Relaxed structures from a DFT study of N on Ge's site next to interstitial H in Ge (Fd-3m)

They can include metastable forms and reference structures, such as a clean host or a free molecule. Learned potentials proposed many of the starting structures, and made any amorphous part.

A periodic cell (Ge255HN, charge -1, net moment 1 μB), relaxed in r2SCAN:
257
Lattice="-11.3521 11.3521 11.3521 11.3521 -11.3521 11.3521 11.3521 11.3521 -11.3521" pbc="T T T"
Ge 12.731 9.968 -9.91
Ge 8.502 8.503 -8.503
Ge 11.258 11.334 -8.495
Ge 8.495 14.098 -8.495
Ge 12.772 7.101 -7.093
Ge 9.917 9.897 -7.059
Ge 7.058 12.756 -7.059
Ge 14.195 5.679 -5.675
Ge 5.681 8.52 -5.681
Ge 11.348 8.493 -5.654
Ge 8.502 11.342 -5.664
Ge 5.654 14.187 -5.654
Ge 12.775 4.257 -4.255
Ge 4.266 7.105 -4.266
Ge 9.931 12.77 -4.263
Ge 9.935 7.078 -4.239
Ge 7.092 9.931 -4.244
Ge 4.239 12.774 -4.239
Ge 2.873 2.901 -2.873
Ge 5.711 5.698 -2.859
Ge 2.859 8.55 -2.859
Ge 8.518 2.834 -2.836
Ge 14.195 2.837 -2.837
Ge 11.354 5.665 -2.826
Ge 8.522 8.516 -2.833
Ge 5.677 11.361 -2.833
Ge 2.825 14.193 -2.826
Ge 7.094 1.418 -1.418
Ge 18.48 1.396 -1.379
Ge 1.378 1.679 -1.379
Ge 9.935 4.248 -1.41
Ge 15.617 4.25 -1.411
Ge 4.302 4.286 -1.448
Ge 1.447 7.141 -1.448
Ge 7.108 7.103 -1.414
Ge 12.775 7.094 -1.418
Ge 4.264 9.947 -1.414
Ge 9.94 9.938 -1.419
Ge 1.409 12.774 -1.41
Ge 7.098 12.779 -1.419
Ge 4.255 15.614 -1.418
Ge 1.41 18.456 -1.411
N 0.395 3.234 -0.396
Ge 2.873 5.712 -0.062
Ge 8.514 -0.002 0.001
Ge 14.195 0.003 -0.004
Ge 2.75 0.097 0.015
Ge 5.677 2.843 -0.004
Ge 11.356 2.833 0.005
Ge 17.044 2.834 0.004
Ge 8.518 5.675 0.004
Ge 14.195 5.675 0.002
Ge 0.004 8.516 -0.004
Ge 5.677 8.516 -0.002
Ge 11.356 8.515 0
Ge 2.836 11.357 0.004
Ge 8.513 11.352 -0.002
Ge -0.006 14.196 0.005
Ge 5.676 14.195 0
Ge 2.836 17.035 0.002
Ge -0.005 19.883 0.004
Ge 19.847 -0.018 0.093
H -0.214 2.625 0.214
Ge 1.378 4.217 1.16
Ge 7.091 -1.419 1.421
Ge -1.407 1.433 1.406
Ge 4.258 1.421 1.417
Ge 9.932 1.417 1.422
Ge 15.614 1.418 1.42
Ge 18.48 4.218 1.442
Ge 7.094 4.257 1.42
Ge 12.772 4.262 1.425
Ge -1.418 7.097 1.417
Ge 4.257 7.097 1.418
Ge 9.935 7.097 1.422
Ge 1.417 9.933 1.42
Ge 7.094 9.933 1.421
Ge -1.422 12.771 1.422
Ge 4.258 12.775 1.422
Ge 9.93 12.769 1.419
Ge 1.423 15.611 1.425
Ge -1.421 18.453 1.42
Ge 2.75 2.823 2.741
Ge -0.016 5.589 2.741
Ge 2.825 -2.819 2.829
Ge 8.512 -2.841 2.84
Ge 5.675 0 2.838
Ge 11.353 0 2.839
Ge 17.016 -0.011 2.849
Ge 8.514 2.838 2.841
Ge 14.195 2.843 2.836
Ge 5.662 5.667 2.835
Ge 11.355 5.688 2.849
Ge -2.839 8.515 2.838
Ge 2.827 8.501 2.835
Ge 8.511 8.512 2.839
Ge 11.351 11.35 2.838
Ge -0.001 11.353 2.841
Ge 5.672 11.35 2.839
Ge -2.839 14.192 2.839
Ge 2.849 14.194 2.849
Ge 8.511 14.19 2.838
Ge 0.004 17.034 2.836
Ge 1.379 1.396 4.223
Ge -1.443 4.218 4.223
Ge 4.192 4.241 4.201
Ge 1.402 7.031 4.201
Ge 7.096 -4.263 4.266
Ge 4.253 -1.417 4.256
Ge 9.931 -1.419 4.257
Ge 15.595 -1.421 4.26
Ge 7.091 1.418 4.258
Ge 12.771 1.427 4.253
Ge 9.931 4.263 4.259
Ge 15.614 4.26 4.259
Ge -4.257 7.092 4.256
Ge 7.086 7.089 4.255
Ge 12.768 7.115 4.28
Ge -1.421 9.93 4.258
Ge 4.25 9.925 4.255
Ge 9.931 9.933 4.261
Ge -4.258 12.77 4.257
Ge 1.424 12.77 4.259
Ge 7.093 12.77 4.261
Ge -1.412 15.61 4.253
Ge 4.276 15.607 4.28
Ge -4.26 18.434 4.26
Ge 5.643 2.839 5.642
Ge -0.001 8.482 5.642
Ge 8.517 -5.686 5.69
Ge 5.675 -2.838 5.677
Ge 11.354 -2.836 5.674
Ge 2.825 0.01 5.657
Ge 8.512 -0.002 5.679
Ge 14.184 0.009 5.674
Ge -0.005 2.834 5.66
Ge 11.351 2.843 5.676
Ge -2.83 5.665 5.657
Ge 2.827 5.666 5.661
Ge 8.51 5.681 5.678
Ge 14.192 5.683 5.677
Ge -5.677 8.514 5.677
Ge 5.675 8.514 5.677
Ge 11.351 8.548 5.709
Ge 2.842 11.349 5.678
Ge -2.841 11.351 5.679
Ge 8.513 11.353 5.676
Ge -5.675 14.193 5.674
Ge 0.003 14.19 5.676
Ge 5.709 14.191 5.709
Ge -2.83 17.023 5.674
Ge 4.267 -4.264 7.102
Ge 9.934 -4.255 7.094
Ge 1.42 -1.42 7.089
Ge 7.096 -1.427 7.101
Ge 12.765 -1.405 7.087
Ge 4.249 1.414 7.085
Ge 9.93 1.422 7.094
Ge 1.41 4.25 7.087
Ge -4.26 4.26 7.089
Ge 7.072 4.255 7.075
Ge 12.77 4.262 7.097
Ge -7.103 7.107 7.102
Ge -1.425 7.088 7.085
Ge 4.249 7.089 7.084
Ge 9.927 7.105 7.103
Ge -4.267 9.936 7.101
Ge 1.416 9.911 7.075
Ge 7.095 9.935 7.098
Ge -7.095 12.773 7.094
Ge -1.417 12.769 7.094
Ge 4.266 12.767 7.103
Ge -4.244 15.604 7.087
Ge 7.15 -7.111 7.16
Ge 5.691 -5.686 8.525
Ge 11.414 -5.64 8.479
Ge 8.517 -2.851 8.524
Ge 2.843 -2.839 8.512
Ge 0.004 0.003 8.509
Ge 5.673 -0.003 8.51
Ge 11.347 0.005 8.516
Ge -2.837 2.843 8.509
Ge 2.836 2.837 8.508
Ge 8.502 2.842 8.503
Ge -5.678 5.683 8.512
Ge -0.002 5.675 8.508
Ge 5.674 5.679 8.508
Ge 11.35 5.682 8.515
Ge -8.525 8.53 8.525
Ge -2.842 8.512 8.51
Ge 2.839 8.513 8.508
Ge 8.522 8.533 8.526
Ge 0.003 11.341 8.503
Ge -5.69 11.356 8.524
Ge 5.694 11.362 8.526
Ge 8.61 -8.529 8.601
Ge 7.15 -4.321 9.949
Ge 4.276 -1.441 9.936
Ge 9.931 -1.419 9.934
Ge 1.423 1.414 9.931
Ge 7.092 1.418 9.928
Ge -1.425 4.262 9.931
Ge 4.255 4.257 9.928
Ge 9.927 4.259 9.928
Ge -4.28 7.115 9.936
Ge 1.417 7.094 9.928
Ge 7.093 7.101 9.931
Ge -1.421 9.931 9.928
Ge 4.262 9.932 9.931
Ge -7.16 9.989 9.949
Ge 1.42 12.766 9.928
Ge 10.191 -7.135 9.973
Ge 9.909 9.968 9.973
Ge 2.849 -0.011 11.349
Ge -0.006 2.833 11.347
Ge 5.676 2.838 11.348
Ge -2.85 5.688 11.349
Ge 2.825 5.664 11.349
Ge 8.515 5.682 11.348
Ge -0.001 8.515 11.348
Ge 8.61 -5.763 11.367
Ge 5.709 -2.87 11.352
Ge 8.511 0.001 11.353
Ge -5.71 8.548 11.352
Ge 5.654 8.493 11.356
Ge 4.266 -4.264 12.776
Ge 1.424 -1.421 12.773
Ge 7.094 -1.422 12.773
Ge 4.258 1.417 12.768
Ge 1.409 4.248 12.769
Ge -4.26 4.263 12.773
Ge 7.098 4.258 12.764
Ge -7.104 7.105 12.776
Ge -1.422 7.097 12.768
Ge 4.239 7.078 12.769
Ge 1.418 9.938 12.764
Ge 7.058 9.897 12.786
Ge 5.694 -5.687 14.181
Ge 2.842 -2.84 14.194
Ge 5.672 -0.001 14.192
Ge 2.836 2.834 14.186
Ge -5.679 5.681 14.194
Ge -0.005 5.675 14.186
Ge 5.677 5.671 14.182
Ge 2.832 8.516 14.182
Ge 4.25 -1.417 15.618
Ge 1.417 1.418 15.609
Ge -1.421 4.257 15.609
Ge 4.264 4.252 15.595
Ge 1.413 7.103 15.595
Ge 2.827 0.004 17.042
Ge 0.004 2.843 17.026
Ge 2.859 5.698 16.992
Ge -1.418 1.421 18.445
Ge 1.447 4.286 18.401
Ge 1.402 -1.363 18.512
Ge -0.016 0.097 19.953
